Relaxed structures from a DFT study of SF6 adsorbed on bare Co(0001)

They can include metastable forms and reference structures, such as a clean host or a free molecule. Learned potentials proposed many of the starting structures, and made any amorphous part.

A slab (64 Co, 6 F and 1 S atoms, net moment 115.3 μB), relaxed in r2SCAN+rVV10 with the first 32 atoms held:
71
Lattice="9.8533 0 0 -4.9267 8.5332 0 0 0 27" pbc="T T F"
Co 0 1.422 5
Co 2.463 1.422 5
Co 4.927 1.422 5
Co 7.39 1.422 5
Co -1.232 3.555 5
Co 1.232 3.555 5
Co 3.695 3.555 5
Co 6.158 3.555 5
Co -2.463 5.689 5
Co 0 5.689 5
Co 2.463 5.689 5
Co 4.927 5.689 5
Co -3.695 7.822 5
Co -1.232 7.822 5
Co 1.232 7.822 5
Co 3.695 7.822 5
Co 1.232 0.711 7.001
Co 3.695 0.711 7.001
Co 6.158 0.711 7.001
Co 8.622 0.711 7.001
Co 0 2.844 7.001
Co 2.463 2.844 7.001
Co 4.927 2.844 7.001
Co 7.39 2.844 7.001
Co -1.232 4.978 7.001
Co 1.232 4.978 7.001
Co 3.695 4.978 7.001
Co 6.158 4.978 7.001
Co -2.463 7.111 7.001
Co 0 7.111 7.001
Co 2.463 7.111 7.001
Co 4.927 7.111 7.001
Co -0.04 1.445 9.062
Co 2.423 1.446 9.062
Co 4.886 1.445 9.062
Co 7.35 1.445 9.064
Co -1.272 3.579 9.062
Co 1.192 3.579 9.062
Co 3.654 3.579 9.062
Co 6.118 3.579 9.062
Co -2.504 5.713 9.062
Co -0.04 5.712 9.062
Co 2.423 5.712 9.062
Co 4.886 5.712 9.062
Co -3.735 7.845 9.062
Co -1.272 7.845 9.062
Co 1.191 7.845 9.062
Co 3.655 7.845 9.062
Co 1.199 0.73 10.989
Co 3.66 0.73 10.989
Co 6.122 0.729 10.988
Co 8.59 0.729 10.988
Co -0.031 2.865 10.987
Co 2.43 2.864 10.99
Co 4.891 2.865 10.987
Co 7.356 2.867 10.988
Co -1.265 4.998 10.989
Co 1.198 4.997 10.991
Co 3.661 4.997 10.991
Co 6.124 4.998 10.989
Co -2.497 7.13 10.991
Co -0.034 7.129 10.989
Co 2.43 7.128 10.987
Co 4.894 7.129 10.989
F 6.247 0.801 14.11
F 8.478 0.802 14.108
F 7.361 2.733 14.107
S 7.363 1.446 15.023
F 7.365 0.161 15.929
F 6.25 2.089 15.928
F 8.478 2.091 15.926

A slab (64 Co, 6 F and 1 S atoms, net moment 115.3 μB), relaxed in r2SCAN+rVV10 with the first 32 atoms held:
71
Lattice="9.8533 0 0 -4.9267 8.5332 0 0 0 27" pbc="T T F"
Co 0 1.422 5
Co 2.463 1.422 5
Co 4.927 1.422 5
Co 7.39 1.422 5
Co -1.232 3.555 5
Co 1.232 3.555 5
Co 3.695 3.555 5
Co 6.158 3.555 5
Co -2.463 5.689 5
Co 0 5.689 5
Co 2.463 5.689 5
Co 4.927 5.689 5
Co -3.695 7.822 5
Co -1.232 7.822 5
Co 1.232 7.822 5
Co 3.695 7.822 5
Co 1.232 0.711 7.001
Co 3.695 0.711 7.001
Co 6.158 0.711 7.001
Co 8.622 0.711 7.001
Co 0 2.844 7.001
Co 2.463 2.844 7.001
Co 4.927 2.844 7.001
Co 7.39 2.844 7.001
Co -1.232 4.978 7.001
Co 1.232 4.978 7.001
Co 3.695 4.978 7.001
Co 6.158 4.978 7.001
Co -2.463 7.111 7.001
Co 0 7.111 7.001
Co 2.463 7.111 7.001
Co 4.927 7.111 7.001
Co -0.04 1.445 9.063
Co 2.423 1.444 9.061
Co 4.887 1.444 9.062
Co 7.35 1.444 9.061
Co -1.271 3.578 9.061
Co 1.191 3.578 9.062
Co 3.655 3.578 9.062
Co 6.118 3.578 9.062
Co -2.503 5.711 9.062
Co -0.04 5.712 9.062
Co 2.424 5.711 9.062
Co 4.887 5.711 9.063
Co -3.735 7.845 9.062
Co -1.271 7.844 9.062
Co 1.192 7.844 9.062
Co 3.655 7.845 9.062
Co 1.198 0.73 10.99
Co 3.661 0.728 10.989
Co 6.126 0.728 10.989
Co 8.589 0.73 10.99
Co -0.033 2.863 10.99
Co 2.428 2.862 10.986
Co 4.893 2.86 10.988
Co 7.359 2.862 10.986
Co -1.264 4.996 10.989
Co 1.197 4.996 10.989
Co 3.659 4.997 10.988
Co 6.127 4.998 10.988
Co -2.496 7.131 10.989
Co -0.033 7.13 10.991
Co 2.429 7.131 10.989
Co 4.893 7.132 10.987
F 4.911 2.906 14.084
F 3.796 4.838 14.128
F 6.026 4.837 14.119
S 4.915 4.176 15.025
F 3.805 3.514 15.921
F 6.032 3.514 15.911
F 4.919 5.443 15.956

A slab (64 Co, 6 F and 1 S atoms, net moment 115.3 μB), relaxed in r2SCAN+rVV10 with the first 32 atoms held:
71
Lattice="9.8533 0 0 -4.9267 8.5332 0 0 0 27" pbc="T T F"
Co 0 1.422 5
Co 2.463 1.422 5
Co 4.927 1.422 5
Co 7.39 1.422 5
Co -1.232 3.555 5
Co 1.232 3.555 5
Co 3.695 3.555 5
Co 6.158 3.555 5
Co -2.463 5.689 5
Co 0 5.689 5
Co 2.463 5.689 5
Co 4.927 5.689 5
Co -3.695 7.822 5
Co -1.232 7.822 5
Co 1.232 7.822 5
Co 3.695 7.822 5
Co 1.232 0.711 7.001
Co 3.695 0.711 7.001
Co 6.158 0.711 7.001
Co 8.622 0.711 7.001
Co 0 2.844 7.001
Co 2.463 2.844 7.001
Co 4.927 2.844 7.001
Co 7.39 2.844 7.001
Co -1.232 4.978 7.001
Co 1.232 4.978 7.001
Co 3.695 4.978 7.001
Co 6.158 4.978 7.001
Co -2.463 7.111 7.001
Co 0 7.111 7.001
Co 2.463 7.111 7.001
Co 4.927 7.111 7.001
Co -0.04 1.445 9.064
Co 2.423 1.445 9.062
Co 4.886 1.445 9.062
Co 7.349 1.445 9.062
Co -1.272 3.579 9.062
Co 1.191 3.579 9.062
Co 3.655 3.579 9.062
Co 6.118 3.579 9.062
Co -2.504 5.712 9.062
Co -0.04 5.712 9.062
Co 2.423 5.712 9.062
Co 4.886 5.711 9.062
Co -3.735 7.845 9.062
Co -1.272 7.845 9.062
Co 1.191 7.845 9.062
Co 3.654 7.845 9.062
Co 1.2 0.729 10.988
Co 3.663 0.73 10.989
Co 6.123 0.73 10.989
Co 8.585 0.729 10.988
Co -0.034 2.866 10.988
Co 2.432 2.865 10.987
Co 4.893 2.863 10.99
Co 7.354 2.865 10.987
Co -1.266 4.998 10.989
Co 1.198 4.998 10.989
Co 3.661 4.997 10.991
Co 6.125 4.997 10.991
Co -2.496 7.129 10.989
Co -0.034 7.13 10.991
Co 2.429 7.129 10.989
Co 4.893 7.127 10.986
F 1.067 0.728 14.104
F 8.69 0.734 14.094
F -0.043 2.662 14.126
S -0.051 1.362 15.023
F 9.795 0.063 15.908
F 1.061 1.988 15.941
F 8.686 1.995 15.931

A slab (64 Co, 6 F and 1 S atoms, net moment 115.3 μB), relaxed in r2SCAN+rVV10 with the first 32 atoms held:
71
Lattice="9.8533 0 0 -4.9267 8.5332 0 0 0 27" pbc="T T F"
Co 0 1.422 5
Co 2.463 1.422 5
Co 4.927 1.422 5
Co 7.39 1.422 5
Co -1.232 3.555 5
Co 1.232 3.555 5
Co 3.695 3.555 5
Co 6.158 3.555 5
Co -2.463 5.689 5
Co 0 5.689 5
Co 2.463 5.689 5
Co 4.927 5.689 5
Co -3.695 7.822 5
Co -1.232 7.822 5
Co 1.232 7.822 5
Co 3.695 7.822 5
Co 1.232 0.711 7.001
Co 3.695 0.711 7.001
Co 6.158 0.711 7.001
Co 8.622 0.711 7.001
Co 0 2.844 7.001
Co 2.463 2.844 7.001
Co 4.927 2.844 7.001
Co 7.39 2.844 7.001
Co -1.232 4.978 7.001
Co 1.232 4.978 7.001
Co 3.695 4.978 7.001
Co 6.158 4.978 7.001
Co -2.463 7.111 7.001
Co 0 7.111 7.001
Co 2.463 7.111 7.001
Co 4.927 7.111 7.001
Co -0.04 1.446 9.062
Co 2.423 1.446 9.062
Co 4.886 1.446 9.061
Co 7.35 1.446 9.062
Co -1.272 3.579 9.062
Co 1.192 3.579 9.062
Co 3.655 3.579 9.063
Co 6.118 3.579 9.062
Co -2.504 5.712 9.063
Co -0.04 5.712 9.063
Co 2.423 5.712 9.062
Co 4.886 5.712 9.062
Co -3.735 7.846 9.062
Co -1.272 7.846 9.062
Co 1.191 7.846 9.062
Co 3.655 7.846 9.062
Co 1.197 0.732 10.989
Co 3.661 0.733 10.986
Co 6.126 0.733 10.989
Co 8.588 0.731 10.991
Co -0.033 2.863 10.989
Co 2.43 2.864 10.99
Co 4.893 2.864 10.99
Co 7.356 2.863 10.989
Co -1.265 4.995 10.988
Co 1.2 4.996 10.987
Co 3.661 4.997 10.99
Co 6.123 4.996 10.987
Co -2.5 7.132 10.988
Co -0.031 7.132 10.988
Co 2.431 7.131 10.989
Co 4.891 7.131 10.989
F -1.251 5.191 14.133
F -2.369 7.12 14.1
F -0.138 7.124 14.092
S -1.25 6.495 15.023
F -2.359 5.868 15.944
F -0.132 5.872 15.936
F -1.249 7.799 15.902

A slab (64 Co, 6 F and 1 S atoms, net moment 116 μB), relaxed in r2SCAN+rVV10 with the first 32 atoms held:
71
Lattice="9.8533 0 0 -4.9267 8.5332 0 0 0 27" pbc="T T F"
Co 0 1.422 5
Co 2.463 1.422 5
Co 4.927 1.422 5
Co 7.39 1.422 5
Co -1.232 3.555 5
Co 1.232 3.555 5
Co 3.695 3.555 5
Co 6.158 3.555 5
Co -2.463 5.689 5
Co 0 5.689 5
Co 2.463 5.689 5
Co 4.927 5.689 5
Co -3.695 7.822 5
Co -1.232 7.822 5
Co 1.232 7.822 5
Co 3.695 7.822 5
Co 1.232 0.711 7.001
Co 3.695 0.711 7.001
Co 6.158 0.711 7.001
Co 8.622 0.711 7.001
Co 0 2.844 7.001
Co 2.463 2.844 7.001
Co 4.927 2.844 7.001
Co 7.39 2.844 7.001
Co -1.232 4.978 7.001
Co 1.232 4.978 7.001
Co 3.695 4.978 7.001
Co 6.158 4.978 7.001
Co -2.463 7.111 7.001
Co 0 7.111 7.001
Co 2.463 7.111 7.001
Co 4.927 7.111 7.001
Co 7.351 1.443 9.04
Co 3.656 3.576 9.042
Co 6.125 3.577 9.037
Co 1.198 7.844 9.039
Co -0.027 1.446 9.065
Co 2.438 1.436 9.09
Co 4.88 1.43 9.069
Co -1.259 3.571 9.061
Co 1.193 3.578 9.082
Co -2.499 5.72 9.054
Co -0.028 5.7 9.057
Co 2.418 5.7 9.063
Co 4.895 5.721 9.062
Co -3.732 7.838 9.081
Co 3.672 7.839 9.06
Co -1.277 7.855 9.088
Co 1.183 0.739 10.998
Co 6.139 0.719 10.965
Co 8.559 0.743 10.958
Co -0.074 2.838 11.045
Co 2.471 2.861 11
Co 4.899 2.876 10.955
Co 7.362 2.863 10.972
Co -1.287 5.004 10.961
Co 3.692 5.009 10.959
Co 6.13 4.954 10.966
Co -2.454 7.09 11.043
Co -0.02 7.116 10.953
Co 2.434 7.125 10.963
Co 3.692 0.744 11.085
Co 1.202 5.038 11.059
Co 4.845 7.108 11.059
F 1.232 3.54 12.482
F -3.703 7.835 12.489
F 3.672 0.713 13.207
S 2.145 1.323 14.036
F 3.051 2.43 14.64
F 0.895 1.832 14.924
F 2.417 0.189 15.062

A slab (64 Co, 6 F and 1 S atoms, net moment 116 μB), relaxed in r2SCAN+rVV10 with the first 32 atoms held:
71
Lattice="9.8533 0 0 -4.9267 8.5332 0 0 0 27" pbc="T T F"
Co 0 1.422 5
Co 2.463 1.422 5
Co 4.927 1.422 5
Co 7.39 1.422 5
Co -1.232 3.555 5
Co 1.232 3.555 5
Co 3.695 3.555 5
Co 6.158 3.555 5
Co -2.463 5.689 5
Co 0 5.689 5
Co 2.463 5.689 5
Co 4.927 5.689 5
Co -3.695 7.822 5
Co -1.232 7.822 5
Co 1.232 7.822 5
Co 3.695 7.822 5
Co 1.232 0.711 7.001
Co 3.695 0.711 7.001
Co 6.158 0.711 7.001
Co 8.622 0.711 7.001
Co 0 2.844 7.001
Co 2.463 2.844 7.001
Co 4.927 2.844 7.001
Co 7.39 2.844 7.001
Co -1.232 4.978 7.001
Co 1.232 4.978 7.001
Co 3.695 4.978 7.001
Co 6.158 4.978 7.001
Co -2.463 7.111 7.001
Co 0 7.111 7.001
Co 2.463 7.111 7.001
Co 4.927 7.111 7.001
Co -2.499 5.707 9.037
Co 4.893 5.712 9.04
Co -1.265 7.846 9.043
Co 3.659 7.839 9.039
Co -0.019 1.444 9.087
Co 2.419 1.438 9.092
Co 4.896 1.444 9.082
Co 7.343 1.44 9.058
Co -1.257 3.57 9.054
Co 1.195 3.58 9.082
Co 3.66 3.567 9.064
Co 6.116 3.572 9.061
Co -0.026 5.7 9.062
Co 2.42 5.701 9.06
Co -3.735 7.859 9.069
Co 1.193 7.856 9.064
Co 3.648 0.697 10.997
Co 8.579 0.727 10.953
Co -0.082 2.846 11.04
Co 2.453 2.873 11
Co 4.897 2.913 11.045
Co 7.381 2.879 10.961
Co -1.297 5.015 10.965
Co 3.694 5.016 10.958
Co 6.128 4.992 10.973
Co -2.481 7.12 10.955
Co -0.03 7.098 10.959
Co 2.432 7.127 10.963
Co 4.885 7.123 10.966
Co 1.204 0.696 11.084
Co 6.168 0.706 11.062
Co 1.208 5.051 11.06
F 4.861 1.431 12.482
F 1.193 3.555 12.488
F 1.198 0.727 13.21
S 2.486 1.744 14.041
F 2.998 0.403 14.634
F 3.553 2.567 14.934
F 1.369 2.069 15.07

A slab (64 Co, 6 F and 1 S atoms, net moment 103.8 μB), relaxed in rev-vdW-DF2 with the first 32 atoms held:
71
Lattice="9.8918 0 0 -4.9459 8.5665 0 0 0 27.1053" pbc="T T F"
Co 0 1.428 5.019
Co 2.473 1.428 5.019
Co 4.946 1.428 5.019
Co 7.419 1.428 5.019
Co -1.237 3.569 5.019
Co 1.237 3.569 5.019
Co 3.709 3.569 5.019
Co 6.182 3.569 5.019
Co -2.473 5.711 5.019
Co 0 5.711 5.019
Co 2.473 5.711 5.019
Co 4.946 5.711 5.019
Co -3.709 7.853 5.019
Co -1.237 7.853 5.019
Co 1.237 7.853 5.019
Co 3.709 7.853 5.019
Co 1.237 0.714 7.028
Co 3.709 0.714 7.028
Co 6.182 0.714 7.028
Co 8.656 0.714 7.028
Co 0 2.855 7.028
Co 2.473 2.855 7.028
Co 4.946 2.855 7.028
Co 7.419 2.855 7.028
Co -1.237 4.997 7.028
Co 1.237 4.997 7.028
Co 3.709 4.997 7.028
Co 6.182 4.997 7.028
Co -2.473 7.139 7.028
Co 0 7.139 7.028
Co 2.473 7.139 7.028
Co 4.946 7.139 7.028
Co 0.011 1.421 9.069
Co 2.484 1.422 9.07
Co 4.957 1.421 9.07
Co 7.43 1.421 9.069
Co -1.225 3.563 9.069
Co 1.248 3.563 9.07
Co 3.72 3.563 9.07
Co 6.193 3.563 9.069
Co -2.462 5.705 9.07
Co 0.011 5.705 9.07
Co 2.484 5.705 9.07
Co 4.957 5.705 9.07
Co -3.698 7.846 9.07
Co -1.226 7.846 9.07
Co 1.247 7.846 9.069
Co 3.721 7.846 9.069
Co 1.245 0.709 11.015
Co 3.717 0.709 11.015
Co 6.189 0.709 11.012
Co 8.665 0.709 11.012
Co 0.009 2.852 11.013
Co 2.481 2.851 11.016
Co 4.953 2.852 11.014
Co 7.427 2.853 11.012
Co -1.228 4.993 11.015
Co 1.244 4.993 11.016
Co 3.717 4.993 11.016
Co 6.19 4.993 11.015
Co -2.465 7.134 11.016
Co 0.008 7.134 11.015
Co 2.481 7.133 11.014
Co 4.954 7.134 11.015
F 6.369 0.725 14.291
F 8.621 0.887 14.275
F 7.354 2.756 14.293
S 7.455 1.452 15.213
F 7.555 0.148 16.122
F 6.29 2.015 16.141
F 8.539 2.178 16.125

A slab (64 Co, 6 F and 1 S atoms, net moment 106.4 μB), relaxed in vdW-DF2 with the first 32 atoms held:
71
Lattice="10.2031 0 0 -5.1016 8.8362 0 0 0 27.9585" pbc="T T F"
Co 0 1.472 5.178
Co 2.55 1.472 5.178
Co 5.102 1.472 5.178
Co 7.652 1.472 5.178
Co -1.276 3.681 5.178
Co 1.276 3.681 5.178
Co 3.826 3.681 5.178
Co 6.377 3.681 5.178
Co -2.55 5.891 5.178
Co 0 5.891 5.178
Co 2.55 5.891 5.178
Co 5.102 5.891 5.178
Co -3.826 8.1 5.178
Co -1.276 8.1 5.178
Co 1.276 8.1 5.178
Co 3.826 8.1 5.178
Co 1.276 0.736 7.249
Co 3.826 0.736 7.249
Co 6.377 0.736 7.249
Co 8.928 0.736 7.249
Co 0 2.945 7.249
Co 2.55 2.945 7.249
Co 5.102 2.945 7.249
Co 7.652 2.945 7.249
Co -1.276 5.155 7.249
Co 1.276 5.155 7.249
Co 3.826 5.155 7.249
Co 6.377 5.155 7.249
Co -2.55 7.363 7.249
Co 0 7.363 7.249
Co 2.55 7.363 7.249
Co 5.102 7.363 7.249
Co 2.563 1.468 9.345
Co 1.286 3.675 9.339
Co 3.839 3.674 9.341
Co -2.54 5.883 9.345
Co 0.012 5.884 9.344
Co 2.562 5.884 9.339
Co 5.112 5.882 9.345
Co -3.814 8.093 9.346
Co -1.263 8.094 9.345
Co -0.007 1.457 9.362
Co 5.133 1.459 9.365
Co 7.665 1.465 9.438
Co -1.28 3.661 9.362
Co 6.406 3.661 9.366
Co 1.29 8.115 9.362
Co 3.836 8.113 9.362
Co 1.317 0.732 11.337
Co 3.804 0.734 11.336
Co 0.043 2.959 11.32
Co 2.559 2.951 11.344
Co 5.075 2.96 11.325
Co 1.292 5.144 11.343
Co 3.825 5.144 11.344
Co -1.25 5.173 11.333
Co 6.368 5.175 11.336
Co -0.004 7.331 11.334
Co 2.561 7.319 11.319
Co 5.126 7.329 11.336
Co -2.54 7.357 11.34
Co 6.34 0.707 11.447
Co 8.982 0.705 11.448
Co 7.66 2.992 11.449
F 6.039 0.51 13.373
F 9.308 0.527 13.371
F 7.655 3.343 13.376
S 7.669 1.458 14.734
F 7.678 0.09 15.605
F 6.482 2.134 15.609
F 8.851 2.148 15.605

The free adsorbate (6 F and 1 S atoms), relaxed in rev-vdW-DF2:
7
pbc="F F F"
S 0 0 0
F 0.122 1.003 -1.23
F -1.318 -0.623 -0.638
F -0.883 1.068 0.783
F 0.883 -1.068 -0.783
F 1.319 0.623 0.638
F -0.122 -1.003 1.23

The free adsorbate (6 F and 1 S atoms), relaxed in vdW-DF2:
7
pbc="F F F"
S 0 0 0
F 0.124 1.021 -1.253
F -1.343 -0.634 -0.65
F -0.9 1.087 0.797
F 0.9 -1.087 -0.797
F 1.343 0.634 0.649
F -0.125 -1.021 1.253

A slab (64 Co, 6 F and 1 S atoms, net moment 104.9 μB), relaxed in rev-vdW-DF2 with the first 32 atoms held:
71
Lattice="9.8918 0 0 -4.9459 8.5665 0 0 0 27.1053" pbc="T T F"
Co 0 1.428 5.019
Co 2.473 1.428 5.019
Co 4.946 1.428 5.019
Co 7.419 1.428 5.019
Co -1.237 3.569 5.019
Co 1.237 3.569 5.019
Co 3.709 3.569 5.019
Co 6.182 3.569 5.019
Co -2.473 5.711 5.019
Co 0 5.711 5.019
Co 2.473 5.711 5.019
Co 4.946 5.711 5.019
Co -3.709 7.853 5.019
Co -1.237 7.853 5.019
Co 1.237 7.853 5.019
Co 3.709 7.853 5.019
Co 1.237 0.714 7.028
Co 3.709 0.714 7.028
Co 6.182 0.714 7.028
Co 8.656 0.714 7.028
Co 0 2.855 7.028
Co 2.473 2.855 7.028
Co 4.946 2.855 7.028
Co 7.419 2.855 7.028
Co -1.237 4.997 7.028
Co 1.237 4.997 7.028
Co 3.709 4.997 7.028
Co 6.182 4.997 7.028
Co -2.473 7.139 7.028
Co 0 7.139 7.028
Co 2.473 7.139 7.028
Co 4.946 7.139 7.028
Co -2.466 5.704 9.049
Co 0.022 1.424 9.091
Co 2.477 1.415 9.089
Co 4.959 1.424 9.082
Co 7.421 1.419 9.073
Co -1.221 3.559 9.066
Co 1.242 3.567 9.077
Co 3.723 3.556 9.07
Co 6.185 3.559 9.069
Co 0.015 5.699 9.07
Co 2.473 5.699 9.068
Co 4.957 5.708 9.053
Co 3.72 7.846 9.052
Co -3.702 7.86 9.071
Co -1.227 7.851 9.056
Co 1.246 7.858 9.072
Co 3.708 0.685 11.016
Co 8.646 0.704 10.991
Co 2.482 2.869 10.998
Co 7.446 2.867 10.992
Co -1.263 5.01 10.993
Co 3.742 5.014 10.987
Co 6.189 4.992 10.998
Co -2.457 7.119 10.983
Co 0.009 7.105 10.988
Co 2.482 7.135 10.996
Co 4.941 7.123 10.993
Co 1.241 0.674 11.081
Co 6.221 0.691 11.073
Co -0.037 2.845 11.054
Co 4.953 2.893 11.056
Co 1.245 5.036 11.065
F 4.897 1.423 12.548
F 1.253 3.531 12.567
F 1.243 0.625 13.198
S 2.456 1.753 14.102
F 2.994 0.447 14.801
F 3.443 2.691 15.009
F 1.254 2.049 15.075

A slab (64 Co, 6 F and 1 S atoms, net moment 106.7 μB), relaxed in vdW-DF2 with the first 32 atoms held:
71
Lattice="10.2031 0 0 -5.1016 8.8362 0 0 0 27.9585" pbc="T T F"
Co 0 1.472 5.178
Co 2.55 1.472 5.178
Co 5.102 1.472 5.178
Co 7.652 1.472 5.178
Co -1.276 3.681 5.178
Co 1.276 3.681 5.178
Co 3.826 3.681 5.178
Co 6.377 3.681 5.178
Co -2.55 5.891 5.178
Co 0 5.891 5.178
Co 2.55 5.891 5.178
Co 5.102 5.891 5.178
Co -3.826 8.1 5.178
Co -1.276 8.1 5.178
Co 1.276 8.1 5.178
Co 3.826 8.1 5.178
Co 1.276 0.736 7.249
Co 3.826 0.736 7.249
Co 6.377 0.736 7.249
Co 8.928 0.736 7.249
Co 0 2.945 7.249
Co 2.55 2.945 7.249
Co 5.102 2.945 7.249
Co 7.652 2.945 7.249
Co -1.276 5.155 7.249
Co 1.276 5.155 7.249
Co 3.826 5.155 7.249
Co 6.377 5.155 7.249
Co -2.55 7.363 7.249
Co 0 7.363 7.249
Co 2.55 7.363 7.249
Co 5.102 7.363 7.249
Co -2.539 5.879 9.333
Co 5.119 5.886 9.337
Co -1.261 8.095 9.339
Co 3.841 8.09 9.337
Co 0.029 1.467 9.386
Co 2.557 1.457 9.378
Co 5.12 1.467 9.377
Co 7.656 1.461 9.364
Co -1.253 3.668 9.356
Co 1.281 3.678 9.368
Co 3.847 3.666 9.354
Co 6.383 3.667 9.359
Co 0.021 5.873 9.36
Co 2.553 5.876 9.356
Co -3.816 8.107 9.361
Co 1.288 8.106 9.364
Co 8.919 0.723 11.336
Co 2.571 2.962 11.323
Co 7.686 2.957 11.338
Co 6.389 5.147 11.34
Co -1.303 5.167 11.338
Co 3.868 5.179 11.326
Co -2.528 7.335 11.321
Co 0.013 7.322 11.331
Co 5.099 7.348 11.335
Co 2.562 7.36 11.34
Co 1.284 0.687 11.436
Co 3.815 0.69 11.355
Co 6.431 0.706 11.434
Co -0.05 2.923 11.411
Co 5.11 3.005 11.41
Co 1.291 5.211 11.421
F 4.977 1.492 12.926
F 1.334 3.617 12.95
F 1.404 0.643 13.617
S 2.5 1.92 14.597
F 3.074 0.669 15.421
F 1.197 2.185 15.485
F 3.383 2.996 15.518
